Relaxed surfaces of Hg5Ti6Os3Re2 (Pmmm)

Miller indices refer to the conventional cell with roughly a = 3.1 Å, b = 3.1 Å, c = 30.0 Å. A slab's termination, or an adsorbate's site, needn't be the most stable one. Unless it was free, the lattice is the bulk crystal's, which may come from another functional.

A (001) slab (5 Hg, 3 Os, 2 Re and 6 Ti atoms), relaxed in r2SCAN+rVV10 with the first 12 atoms held:
16
Lattice="3.0647 0 0 0 3.074 0 0 0 42.1535" pbc="T T F"
Ti 1.532 1.537 12.042
Os 0 0 13.489
Ti 1.532 1.537 15.139
Re 0 0 16.634
Ti 1.532 1.537 18.206
Os 0 0 19.748
Ti 1.532 1.537 21.29
Re 0 0 22.862
Ti 1.532 1.537 24.357
Os 0 0 26.007
Ti 1.532 1.537 27.453
Hg 0 0 29.534
Hg 0 1.537 7.323
Hg 0 0 10.04
Hg 0 1.537 32.17
Hg 0 0 34.939

A (001) slab (10 Hg, 6 Os, 4 Re and 12 Ti atoms), relaxed in r2SCAN+rVV10:
32
Lattice="3.0647 0 0 0 6.148 0 0 0 44.8113" pbc="T T F"
Hg 0 0 7.466
Hg 0 1.583 10.034
Hg 0 4.565 10.034
Hg 0 0 12.657
Hg 0 3.074 12.695
Ti 1.532 1.54 14.698
Ti 1.532 4.608 14.698
Os 0 0 16.146
Os 0 3.074 16.151
Ti 1.532 1.536 17.795
Ti 1.532 4.612 17.795
Re 0 0 19.291
Re 0 3.074 19.291
Ti 1.532 1.537 20.863
Ti 1.532 4.611 20.863
Os 0 0 22.406
Os 0 3.074 22.406
Ti 1.532 1.537 23.948
Ti 1.532 4.611 23.948
Re 0 0 25.52
Re 0 3.074 25.52
Ti 1.532 1.538 27.016
Ti 1.532 4.61 27.016
Os 0 0 28.66
Os 0 3.074 28.665
Ti 1.532 1.534 30.114
Ti 1.532 4.614 30.114
Hg 0 0 32.116
Hg 0 3.074 32.154
Hg 0 1.491 34.777
Hg 0 4.657 34.777
Hg 0 3.074 37.346

A (113) slab (25 Hg, 15 Os, 10 Re and 30 Ti atoms), relaxed in r2SCAN+rVV10 with the first 35 atoms held:
80
Lattice="4.3408 0 0 2.1507 30.8072 0 0 0 27.322" pbc="T T F"
Os 2.177 14.257 11.54
Hg 4.341 24.281 11.487
Hg 4.354 4.233 11.593
Ti 4.347 15.764 11.866
Ti 2.184 6.267 12.032
Hg 1.102 1.451 12.101
Re 2.177 17.301 12.198
Os 4.354 7.68 12.338
Ti 4.347 18.762 12.514
Hg 4.341 29.431 12.6
Ti 2.184 9.293 12.687
Os 2.177 20.375 12.863
Re 4.354 10.754 13.003
Hg 5.429 26.604 13.099
Ti 4.347 21.788 13.168
Ti 2.184 12.291 13.335
Hg 2.177 23.822 13.608
Hg 2.19 3.774 13.714
Os 4.354 13.798 13.661
Ti 2.184 15.305 13.987
Hg 3.279 0.992 14.223
Ti 4.36 5.808 14.154
Re 4.354 16.842 14.319
Os 2.19 7.222 14.459
Ti 2.184 18.303 14.635
Hg 2.177 28.972 14.722
Ti 4.36 8.835 14.808
Os 4.354 19.916 14.984
Re 2.19 10.296 15.124
Hg 3.265 26.145 15.221
Ti 2.184 21.33 15.29
Ti 4.36 11.832 15.456
Hg 4.354 23.363 15.729
Hg 4.367 3.316 15.835
Os 2.19 13.339 15.782
Hg 4.301 5.456 7.267
Hg 0.724 2.59 7.58
Ti 2.188 7.443 7.802
Os 4.354 8.704 8.281
Ti 2.18 10.273 8.434
Re 4.349 11.758 8.779
Ti 2.176 13.252 9.114
Hg 3.239 30.753 9.257
Hg 2.149 4.788 9.412
Os 4.347 14.721 9.508
Ti 2.176 16.224 9.771
Hg 3.18 1.992 9.918
Ti 4.368 6.801 9.877
Hg 5.463 28.785 9.921
Re 4.346 17.725 10.082
Os 2.184 8.191 10.264
Ti 2.176 19.228 10.378
Ti 4.353 9.79 10.564
Hg 3.154 26.796 10.711
Re 2.182 11.244 10.876
Os 4.351 20.719 10.889
Ti 2.182 22.087 10.99
Ti 4.35 12.755 11.205
Ti 4.357 14.839 16.117
Ti 2.182 5.508 16.329
Os 4.357 6.878 16.434
Re 2.184 16.351 16.446
Hg 1.223 0.798 16.563
Ti 4.354 17.802 16.758
Ti 2.192 8.367 16.945
Hg 4.377 28.889 16.949
Os 2.182 19.401 17.057
Re 4.362 9.87 17.241
Ti 4.353 20.791 17.433
Ti 2.19 11.37 17.552
Os 4.359 12.873 17.813
Hg 2.172 22.818 17.925
Hg 2.067 26.925 17.867
Ti 2.187 14.344 18.207
Re 4.355 15.836 18.543
Hg 4.278 24.952 18.479
Ti 2.182 17.321 18.89
Os 4.351 18.89 19.04
Ti 2.179 20.14 19.525
Hg 4.357 22.084 20.078

A (112) slab (25 Hg, 15 Os, 10 Re and 30 Ti atoms), relaxed in r2SCAN+rVV10 with the first 30 atoms held:
80
Lattice="4.3408 0 0 -0.0131 30.4225 0 0 0 26.0853" pbc="T T F"
Ti 0.007 16.118 11.114
Re 2.177 17.674 11.339
Hg 0.013 4.596 11.646
Ti 0.007 19.154 11.552
Hg 1.088 27.018 11.589
Os 2.177 20.787 11.788
Ti 2.184 6.656 11.943
Ti 0.007 22.219 11.994
Os 0.013 8.087 12.15
Hg 1.102 1.856 12.348
Hg 2.177 24.278 12.291
Ti 2.184 9.72 12.385
Re 0.013 11.2 12.598
Ti 2.184 12.756 12.823
Os 0.013 14.282 13.043
Hg 2.177 29.494 13.043
Ti 2.184 15.808 13.263
Re 0.013 17.364 13.487
Ti 2.184 18.844 13.7
Hg 3.265 26.708 13.737
Hg 2.19 4.286 13.794
Os 0.013 20.477 13.936
Ti 0.02 6.346 14.091
Ti 2.184 21.909 14.142
Os 2.19 7.777 14.298
Hg 0.013 23.968 14.439
Hg 3.279 1.547 14.496
Ti 0.02 9.411 14.533
Re 2.19 10.89 14.746
Ti 0.02 12.447 14.971
Hg 4.32 5.335 7.37
Ti 2.198 7.486 7.665
Hg 0.823 2.449 7.918
Os 0.02 8.798 8.034
Ti 2.184 10.379 8.076
Re 0.011 11.891 8.317
Ti 2.18 13.409 8.549
Hg 1.851 29.975 8.692
Os 0.009 14.905 8.839
Ti 2.177 16.426 8.993
Re 0.004 17.945 9.197
Hg 3.151 27.124 9.301
Ti 2.173 19.465 9.388
Hg 2.166 4.926 9.497
Ti 0.028 7.015 9.746
Os 0.006 20.988 9.793
Ti 2.175 22.353 9.789
Os 2.187 8.438 10.044
Hg 4.293 24.452 10.04
Hg 3.145 2.104 10.158
Ti 0.014 10.057 10.23
Re 2.183 11.534 10.443
Ti 0.011 13.066 10.666
Os 2.179 14.597 10.902
Hg 4.162 29.731 10.893
Os 2.188 13.968 15.183
Hg 0.192 29.256 15.193
Ti 0.015 15.499 15.419
Re 2.184 17.031 15.643
Ti 0.012 18.507 15.856
Hg 1.222 26.46 15.928
Hg 0.074 4.112 16.045
Os 2.18 20.126 16.041
Ti 2.192 6.211 16.296
Os 0.02 7.577 16.292
Ti -0.002 21.549 16.34
Hg 2.201 23.639 16.589
Ti 2.194 9.099 16.697
Hg 1.217 1.441 16.785
Re 0.022 10.619 16.889
Ti 2.191 12.139 17.093
Os 0.017 13.66 17.246
Hg 2.503 29.012 17.394
Ti 2.187 15.156 17.536
Re 0.015 16.673 17.768
Ti 2.183 18.186 18.009
Os 0.006 19.767 18.052
Hg 3.544 26.116 18.167
Ti 2.169 21.079 18.42
Hg 0.047 23.229 18.715

A (110) slab (25 Hg, 15 Os, 10 Re and 30 Ti atoms), relaxed in r2SCAN+rVV10 with the first 18 atoms held:
80
Lattice="4.3408 0 0 0 30.1113 0 0 0 25.5518" pbc="T T F"
Hg 1.102 2.658 11.691
Hg 1.102 27.453 11.691
Hg 2.19 0 12.776
Hg 2.19 5.269 12.776
Ti 0.02 7.35 12.776
Os 2.19 8.796 12.776
Ti 0.02 10.447 12.776
Re 2.19 11.942 12.776
Ti 0.02 13.514 12.776
Os 2.19 15.056 12.776
Ti 0.02 16.597 12.776
Re 2.19 18.17 12.776
Ti 0.02 19.665 12.776
Os 2.19 21.315 12.776
Ti 0.02 22.761 12.776
Hg 2.19 24.842 12.776
Hg 3.279 2.658 13.861
Hg 3.279 27.453 13.861
Hg 0.98 27.083 7.479
Hg 2.183 24.571 8.307
Hg 1.682 29.975 8.317
Hg 2.133 5.462 8.376
Ti 0.027 7.561 8.42
Ti 0.017 10.475 8.418
Re 2.187 12.003 8.44
Re 2.187 18.095 8.437
Ti 0.014 19.617 8.414
Ti 0.017 22.52 8.396
Ti 0.016 13.533 8.453
Os 2.188 15.051 8.523
Ti 0.017 16.567 8.452
Os 2.191 8.909 8.602
Os 2.187 21.182 8.588
Hg 2.825 2.677 9.09
Hg 3.232 27.496 9.604
Hg 4.076 0.233 10.546
Ti 2.188 22.712 10.544
Hg 0.013 24.776 10.55
Hg 4.317 5.241 10.57
Ti 2.204 7.392 10.561
Os 0.02 8.838 10.643
Ti 2.19 10.467 10.598
Re 0.019 11.957 10.596
Ti 2.189 13.508 10.601
Os 0.018 15.053 10.611
Ti 2.188 16.599 10.6
Re 0.018 18.148 10.595
Ti 2.187 19.638 10.598
Os 0.016 21.263 10.638
Os 0.024 8.848 14.914
Os 0.022 15.058 14.941
Os 0.019 21.273 14.908
Hg 0.026 5.335 15.002
Ti 2.192 7.399 15.008
Ti 2.193 10.473 14.954
Re 0.022 11.963 14.957
Ti 2.192 13.513 14.951
Ti 2.192 16.604 14.951
Re 0.021 18.154 14.956
Ti 2.191 19.644 14.954
Ti 2.176 22.719 14.99
Hg 0.064 24.87 14.982
Hg 0.304 29.878 15.006
Hg 1.149 2.615 15.948
Hg 1.555 27.435 16.461
Os 2.189 21.202 16.949
Os 2.193 8.93 16.964
Os 2.192 15.06 17.029
Ti 0.025 10.494 17.138
Re 2.193 12.016 17.115
Ti 0.022 13.544 17.1
Ti 0.023 16.579 17.099
Re 2.193 18.108 17.111
Ti 0.023 19.636 17.134
Ti 0.012 22.55 17.132
Hg 2.699 0.137 17.235
Hg 2.197 5.54 17.245
Ti 0.023 7.592 17.156
Hg 2.247 24.65 17.176
Hg 3.4 3.028 18.073

A (115) slab (30 Hg, 18 Os, 12 Re and 36 Ti atoms), relaxed in r2SCAN+rVV10 with the first 63 atoms held:
96
Lattice="4.3408 0 0 2.1375 32.0071 0 0 0 31.545" pbc="T T F"
Re 2.177 10.498 11.654
Re 4.341 17.094 11.724
Hg 4.328 29.8 11.689
Ti 2.184 5.443 12.139
Ti 4.347 11.978 12.187
Ti 2.17 18.5 12.231
Os 4.354 6.804 12.629
Os 2.177 13.428 12.71
Os 4.341 20.052 12.79
Ti 2.184 8.356 13.189
Ti 4.347 14.879 13.233
Ti 2.17 21.413 13.281
Hg 2.19 2.75 13.475
Hg 5.416 31.932 13.611
Re 4.354 9.763 13.696
Hg 2.164 29.064 13.731
Re 2.177 16.358 13.766
Hg 3.252 26.195 13.85
Hg 4.341 23.371 13.986
Ti 4.36 4.707 14.181
Ti 2.184 11.242 14.229
Ti 4.347 17.764 14.272
Os 2.19 6.068 14.671
Os 4.354 12.692 14.752
Os 2.177 19.317 14.832
Ti 4.36 7.62 15.231
Ti 2.184 14.143 15.274
Ti 4.347 20.677 15.322
Hg 4.367 2.014 15.517
Re 2.19 9.027 15.738
Hg 3.252 31.196 15.653
Re 4.354 15.622 15.807
Hg 4.341 28.328 15.773
Hg 5.429 25.459 15.892
Hg 2.177 22.635 16.028
Ti 2.197 3.971 16.223
Ti 4.36 10.506 16.271
Ti 2.184 17.028 16.314
Os 4.367 5.332 16.713
Os 2.19 11.956 16.793
Os 4.354 18.581 16.874
Ti 2.197 6.884 17.273
Ti 4.36 13.407 17.316
Ti 2.184 19.941 17.364
Hg 2.203 1.278 17.559
Hg 5.429 30.46 17.695
Re 4.367 8.291 17.779
Re 2.19 14.886 17.849
Hg 2.177 27.592 17.814
Hg 3.265 24.724 17.934
Hg 4.354 21.899 18.07
Ti 4.374 3.235 18.265
Ti 2.197 9.77 18.313
Ti 4.36 16.292 18.356
Os 2.203 4.596 18.755
Os 4.367 11.22 18.835
Os 2.19 17.845 18.916
Ti 4.374 6.149 19.314
Ti 2.197 12.671 19.358
Ti 4.36 19.206 19.406
Re 2.203 7.555 19.821
Re 4.367 14.15 19.891
Hg 4.354 26.856 19.856
Hg 4.313 5.427 7.194
Hg 0.496 2.49 7.29
Ti 2.185 7.213 8.061
Os 4.355 8.369 8.726
Ti 2.18 9.899 9.104
Hg 2.784 1.495 9.267
Hg 2.164 4.436 9.274
Hg 6.272 30.854 9.625
Re 4.349 11.316 9.655
Ti 4.368 6.278 10.043
Ti 2.174 12.745 10.193
Os 2.182 7.577 10.631
Os 4.345 14.164 10.764
Ti 4.351 9.123 11.148
Ti 2.174 15.62 11.223
Hg 4.325 3.581 11.331
Hg 1.003 0.791 11.574
Hg 5.71 24.121 20.135
Hg 2.176 21.073 20.152
Ti 4.37 9.028 20.322
Ti 2.192 15.526 20.397
Os 2.198 10.486 20.781
Os 4.36 17.071 20.912
Ti 4.369 11.904 21.352
Ti 2.178 18.371 21.5
Re 2.196 13.332 21.89
Hg 3.658 23.188 22.016
Hg 4.355 20.208 22.254
Ti 4.365 14.752 22.44
Os 2.187 16.283 22.817
Ti 4.353 17.442 23.481
Hg 1.673 22.169 24.047
Hg 2.217 19.224 24.357

A (115) slab (30 Hg, 18 Os, 12 Re and 36 Ti atoms), relaxed in r2SCAN+rVV10 with the first 62 atoms held:
96
Lattice="4.3408 0 0 2.1375 32.0071 0 0 0 31.545" pbc="T T F"
Re 2.177 10.498 11.654
Re 4.341 17.094 11.724
Hg 4.328 29.8 11.689
Ti 2.184 5.443 12.139
Ti 4.347 11.978 12.187
Ti 2.17 18.5 12.231
Os 4.354 6.804 12.629
Os 2.177 13.428 12.71
Os 4.341 20.052 12.79
Ti 2.184 8.356 13.189
Ti 4.347 14.879 13.233
Ti 2.17 21.413 13.281
Hg 2.19 2.75 13.475
Hg 5.416 31.932 13.611
Re 4.354 9.763 13.696
Hg 2.164 29.064 13.731
Re 2.177 16.358 13.766
Hg 3.252 26.195 13.85
Hg 4.341 23.371 13.986
Ti 4.36 4.707 14.181
Ti 2.184 11.242 14.229
Ti 4.347 17.764 14.272
Os 2.19 6.068 14.671
Os 4.354 12.692 14.752
Os 2.177 19.317 14.832
Ti 4.36 7.62 15.231
Ti 2.184 14.143 15.274
Ti 4.347 20.677 15.322
Hg 4.367 2.014 15.517
Re 2.19 9.027 15.738
Hg 3.252 31.196 15.653
Re 4.354 15.622 15.807
Hg 4.341 28.328 15.773
Hg 5.429 25.459 15.892
Hg 2.177 22.635 16.028
Ti 2.197 3.971 16.223
Ti 4.36 10.506 16.271
Ti 2.184 17.028 16.314
Os 4.367 5.332 16.713
Os 2.19 11.956 16.793
Os 4.354 18.581 16.874
Ti 2.197 6.884 17.273
Ti 4.36 13.407 17.316
Ti 2.184 19.941 17.364
Hg 2.203 1.278 17.559
Hg 5.429 30.46 17.695
Re 4.367 8.291 17.779
Re 2.19 14.886 17.849
Hg 2.177 27.592 17.814
Hg 3.265 24.724 17.934
Hg 4.354 21.899 18.07
Ti 4.374 3.235 18.265
Ti 2.197 9.77 18.313
Ti 4.36 16.292 18.356
Os 2.203 4.596 18.755
Os 4.367 11.22 18.835
Os 2.19 17.845 18.916
Ti 4.374 6.149 19.314
Ti 2.197 12.671 19.358
Ti 4.36 19.206 19.406
Re 2.203 7.555 19.821
Re 4.367 14.15 19.891
Hg 0.491 2.597 7.166
Hg 4.309 5.441 7.23
Ti 2.181 7.212 8.068
Hg 3.208 31.893 8.181
Os 4.347 8.372 8.727
Ti 2.174 9.897 9.105
Hg 2.16 4.395 9.26
Hg 3.086 1.531 9.601
Hg 2.008 29.682 9.627
Re 4.347 11.315 9.655
Ti 4.363 6.277 10.056
Ti 2.175 12.745 10.193
Os 2.18 7.578 10.632
Os 4.347 14.162 10.763
Ti 4.35 9.124 11.148
Ti 2.176 15.62 11.222
Hg 4.38 3.567 11.37
Hg 0.979 0.592 11.553
Hg 5.56 24.285 19.998
Hg 2.15 21.057 20.128
Ti 4.369 9.028 20.322
Ti 2.192 15.525 20.397
Os 2.198 10.484 20.781
Os 4.36 17.069 20.912
Ti 4.369 11.903 21.352
Ti 2.176 18.367 21.498
Hg 3.553 23.175 21.825
Re 2.197 13.331 21.889
Hg 4.34 20.223 22.246
Ti 4.367 14.752 22.44
Os 2.187 16.281 22.816
Ti 4.35 17.446 23.477
Hg 1.644 22.195 23.953
Hg 2.208 19.237 24.352

A (114) slab (25 Hg, 15 Os, 10 Re and 30 Ti atoms), relaxed in r2SCAN+rVV10 with the first 42 atoms held:
80
Lattice="4.3408 0 0 -0.0263 31.3378 0 0 0 28.4638" pbc="T T F"
Ti 0.007 12.384 11.719
Hg 1.102 1.051 11.84
Os 0 20.481 11.795
Ti 2.184 5.86 12.097
Os 2.177 13.865 12.146
Hg 2.164 29.534 12.146
Ti 2.17 21.87 12.196
Os 0.013 7.25 12.498
Hg 3.252 26.68 12.453
Ti 0.007 15.347 12.574
Hg 0 23.87 12.772
Ti 2.184 8.835 12.955
Re 2.177 16.857 13.009
Re 0.013 10.272 13.369
Ti 0.007 18.294 13.423
Hg 2.19 3.259 13.606
Ti 2.184 11.782 13.805
Hg 3.279 0.449 13.925
Os 2.177 19.879 13.88
Ti 0.02 5.259 14.183
Os 0.013 13.264 14.232
Hg 0 28.933 14.232
Ti 0.007 21.269 14.281
Hg 1.088 26.078 14.538
Os 2.19 6.648 14.583
Ti 2.184 14.745 14.659
Hg 2.177 23.268 14.858
Ti 0.02 8.234 15.041
Re 0.013 16.256 15.095
Re 2.19 9.67 15.455
Ti 2.184 17.693 15.509
Hg 0.026 2.658 15.692
Ti 0.02 11.181 15.89
Os 0.013 19.278 15.966
Hg 1.088 31.186 16.011
Ti 2.197 4.657 16.268
Os 2.19 12.663 16.317
Hg 2.177 28.332 16.317
Ti 2.184 20.668 16.367
Hg 3.265 25.477 16.624
Os 0.026 6.047 16.669
Ti 0.02 14.144 16.744
Hg 4.31 5.495 7.193
Hg 0.547 2.588 7.421
Ti 2.189 7.355 7.929
Os 0.018 8.561 8.513
Ti 2.182 10.115 8.781
Re 0.008 11.569 9.232
Hg 2.165 4.649 9.339
Hg 2.848 1.722 9.483
Ti 2.175 13.039 9.67
Ti 0.032 6.548 9.971
Hg 4.118 30.399 9.989
Os 0.007 14.483 10.162
Os 2.186 7.897 10.46
Ti 2.175 15.982 10.525
Ti 0.013 9.477 10.87
Re 0.003 17.48 10.952
Re 2.181 10.902 11.283
Ti 2.171 18.98 11.328
Hg -0.002 3.882 11.444
Hg 0.028 22.646 17.019
Ti 2.196 7.548 17.136
Re 2.186 15.625 17.181
Re 0.024 9.047 17.512
Ti 0.013 17.051 17.593
Ti 2.192 10.546 17.939
Os 2.181 18.63 18.004
Os 0.02 12.045 18.302
Ti -0.006 19.98 18.493
Hg 0.223 27.466 18.475
Ti 2.192 13.488 18.794
Hg 1.519 24.806 18.981
Hg 2.202 21.879 19.125
Re 0.018 14.959 19.232
Ti 2.185 16.413 19.683
Os 0.008 17.967 19.951
Ti 2.178 19.173 20.534
Hg 3.82 23.94 21.043
Hg 0.057 21.033 21.271

A (111) slab (25 Hg, 15 Os, 10 Re and 30 Ti atoms), relaxed in r2SCAN+rVV10 with the first 27 atoms held:
80
Lattice="4.3408 0 0 2.1638 30.1894 0 0 0 25.1449" pbc="T T F"
Os 2.177 21.104 10.668
Ti 4.347 22.546 10.772
Hg 2.177 24.622 10.922
Hg 2.177 29.877 11.301
Hg 4.354 4.944 11.68
Ti 2.184 7.019 11.829
Os 4.354 8.462 11.933
Ti 2.184 10.108 12.052
Re 4.354 11.599 12.159
Hg 3.265 27.148 12.192
Ti 2.184 13.167 12.272
Os 4.354 14.705 12.383
Ti 2.184 16.242 12.494
Hg 1.102 2.261 12.574
Re 4.354 17.811 12.607
Ti 2.184 19.302 12.714
Os 4.354 20.948 12.833
Ti 2.184 22.39 12.937
Hg 4.354 24.466 13.087
Hg 4.354 29.721 13.465
Hg 2.19 4.788 13.844
Ti 4.36 6.863 13.994
Os 2.19 8.306 14.098
Ti 4.36 9.952 14.216
Re 2.19 11.443 14.324
Ti 4.36 13.011 14.437
Hg 5.442 26.992 14.357
Hg 4.303 5.431 7.335
Ti 2.195 7.556 7.5
Ti 2.182 10.465 7.708
Os 4.358 8.884 7.779
Re 4.352 11.988 7.839
Hg 3.048 27.082 7.869
Hg 0.746 2.639 7.965
Ti 2.181 13.516 7.964
Os 4.351 15.028 8.144
Ti 2.179 16.552 8.184
Re 4.348 18.085 8.276
Ti 2.176 19.613 8.359
Ti 2.179 22.517 8.558
Os 4.349 21.161 8.658
Hg 4.34 24.571 8.668
Hg 3.82 30.011 8.717
Hg 2.164 5.096 9.516
Ti 4.367 7.224 9.617
Os 2.185 8.664 9.809
Ti 4.354 10.294 9.88
Re 2.183 11.781 9.986
Hg 5.296 27.401 10.005
Ti 4.353 13.328 10.101
Os 2.181 14.871 10.224
Hg 3.072 2.27 10.251
Ti 4.351 16.416 10.325
Re 2.181 17.968 10.429
Ti 4.349 19.459 10.534
Os 2.188 14.541 14.541
Hg 3.416 2.084 14.708
Ti 4.357 16.082 14.665
Re 2.187 17.626 14.779
Ti 4.357 19.109 14.883
Os 2.186 20.74 14.956
Ti 4.343 22.17 15.136
Hg 2.2 24.249 15.349
Hg 2.75 28.964 15.863
Hg 4.341 4.93 16.123
Os 4.355 8.265 16.11
Ti 2.182 6.916 16.221
Ti 2.191 9.808 16.4
Re 4.361 11.327 16.482
Ti 2.189 12.855 16.576
Os 4.358 14.378 16.623
Ti 2.189 15.887 16.805
Re 4.361 17.415 16.924
Hg 3.838 26.483 16.934
Os 4.36 20.508 16.994
Hg 1.155 2.542 17.059
Ti 2.191 18.93 17.06
Hg 2.909 0.289 17.213
Ti 2.185 21.812 17.299
Hg 4.403 23.748 17.628

A (111) slab (25 Hg, 15 Os, 10 Re and 30 Ti atoms), relaxed in r2SCAN+rVV10 with the first 29 atoms held:
80
Lattice="4.3408 0 0 2.1638 30.1894 0 0 0 25.3742" pbc="T T F"
Hg 4.354 24.466 10.772
Hg 4.354 29.721 11.151
Hg 2.19 4.788 11.53
Ti 4.36 6.863 11.68
Os 2.19 8.306 11.783
Ti 4.36 9.952 11.902
Re 2.19 11.443 12.01
Hg 5.442 26.992 12.042
Ti 4.36 13.011 12.123
Os 2.19 14.549 12.233
Ti 4.36 16.086 12.344
Hg 3.279 2.105 12.425
Re 2.19 17.655 12.457
Ti 4.36 19.146 12.565
Os 2.19 20.792 12.683
Ti 4.36 22.234 12.787
Hg 2.19 24.31 12.937
Hg 2.19 29.565 13.316
Hg 4.367 4.632 13.695
Ti 2.197 6.707 13.844
Os 4.367 8.15 13.948
Ti 2.197 9.795 14.067
Re 4.367 11.287 14.174
Hg 3.279 26.836 14.207
Ti 2.197 12.855 14.287
Os 4.367 14.393 14.398
Ti 2.197 15.93 14.509
Hg 1.115 1.949 14.589
Re 4.367 17.499 14.622
Ti 4.364 7.423 7.384
Os 2.193 8.727 7.646
Ti 4.363 10.328 7.556
Re 2.193 11.848 7.684
Ti 4.361 13.367 7.809
Hg 5.287 26.985 7.779
Os 2.191 14.869 7.993
Ti 4.359 16.384 8.029
Hg 2.947 2.593 8.118
Re 2.186 17.905 8.122
Ti 4.354 19.43 8.214
Ti 4.361 22.333 8.422
Os 2.189 20.976 8.504
Hg 2.173 24.407 8.504
Hg 6.192 29.872 8.757
Hg 4.385 5.007 9.104
Ti 2.187 7.059 9.459
Os 4.362 8.512 9.668
Ti 2.191 10.136 9.732
Re 4.361 11.627 9.833
Hg 3.181 27.194 9.906
Ti 2.19 13.168 9.951
Os 4.36 14.71 10.077
Ti 2.189 16.251 10.177
Hg 0.935 2.222 10.27
Re 4.358 17.797 10.28
Ti 2.187 19.284 10.391
Os 4.357 20.903 10.55
Ti 2.191 22.355 10.568
Ti 2.193 18.971 14.734
Os 4.361 20.596 14.809
Ti 2.178 22.032 14.99
Hg 4.386 24.147 15.142
Hg 4.546 29.264 15.452
Hg 2.232 4.648 15.803
Os 2.201 8.112 15.961
Ti 4.374 6.747 16.108
Ti 4.37 9.653 16.25
Re 2.2 11.176 16.333
Ti 4.369 12.71 16.428
Os 2.197 14.235 16.472
Ti 4.371 15.75 16.649
Hg 5.711 26.549 16.635
Hg 3.302 1.673 16.832
Re 2.199 17.274 16.77
Os 2.189 20.375 16.84
Ti 4.366 18.798 16.91
Ti 4.352 21.7 17.125
Hg 2.243 23.772 17.346
Hg 2.564 29.232 17.663
Hg 4.429 4.288 17.8

A (110) slab (25 Hg, 15 Os, 10 Re and 30 Ti atoms), relaxed in r2SCAN+rVV10 with the first 32 atoms held:
80
Lattice="4.3408 0 0 0 30.1113 0 0 0 24.4667" pbc="T T F"
Hg 0.013 0 10.606
Hg 0.013 5.269 10.606
Ti 2.184 7.35 10.606
Os 0.013 8.796 10.606
Ti 2.184 10.447 10.606
Re 0.013 11.942 10.606
Ti 2.184 13.514 10.606
Os 0.013 15.056 10.606
Ti 2.184 16.597 10.606
Re 0.013 18.17 10.606
Ti 2.184 19.665 10.606
Os 0.013 21.315 10.606
Ti 2.184 22.761 10.606
Hg 0.013 24.842 10.606
Hg 1.102 2.658 11.691
Hg 1.102 27.453 11.691
Hg 2.19 0 12.776
Hg 2.19 5.269 12.776
Ti 0.02 7.35 12.776
Os 2.19 8.796 12.776
Ti 0.02 10.447 12.776
Re 2.19 11.942 12.776
Ti 0.02 13.514 12.776
Os 2.19 15.056 12.776
Ti 0.02 16.597 12.776
Re 2.19 18.17 12.776
Ti 0.02 19.665 12.776
Os 2.19 21.315 12.776
Ti 0.02 22.761 12.776
Hg 2.19 24.842 12.776
Hg 3.279 2.658 13.861
Hg 3.279 27.453 13.861
Hg 0.922 2.991 7.433
Hg 0.922 27.121 7.433
Hg 1.739 0 8.138
Hg 2.173 5.488 8.359
Ti 0.015 7.546 8.399
Ti 0.01 10.458 8.418
Re 2.183 11.989 8.449
Re 2.183 18.123 8.449
Ti 0.01 19.653 8.418
Ti 0.015 22.565 8.399
Hg 2.173 24.623 8.359
Ti 0.013 13.526 8.462
Os 2.185 15.056 8.526
Ti 0.013 16.586 8.462
Os 2.185 8.893 8.6
Os 2.185 21.218 8.6
Hg 3.156 2.578 9.525
Hg 3.156 27.534 9.525
Hg 0.199 0 14.931
Os 0.018 8.846 14.908
Os 0.023 15.056 14.941
Os 0.018 21.265 14.908
Hg 0.049 5.265 14.982
Ti 2.176 7.396 14.993
Ti 2.19 10.473 14.955
Re 0.021 11.962 14.957
Ti 2.193 13.51 14.953
Ti 2.193 16.601 14.953
Re 0.021 18.15 14.957
Ti 2.19 19.638 14.955
Ti 2.176 22.715 14.993
Hg 0.049 24.846 14.982
Hg 1.346 2.733 16.27
Hg 1.346 27.378 16.27
Os 2.185 8.912 16.95
Os 2.185 21.199 16.95
Os 2.194 15.056 17.028
Hg 2.51 0 17.073
Ti 0.01 7.567 17.132
Ti 0.021 10.48 17.135
Re 2.194 12.008 17.112
Ti 0.026 13.538 17.1
Ti 0.026 16.574 17.1
Re 2.194 18.103 17.112
Ti 0.021 19.631 17.135
Ti 0.01 22.544 17.132
Hg 2.244 5.468 17.195
Hg 2.244 24.643 17.195
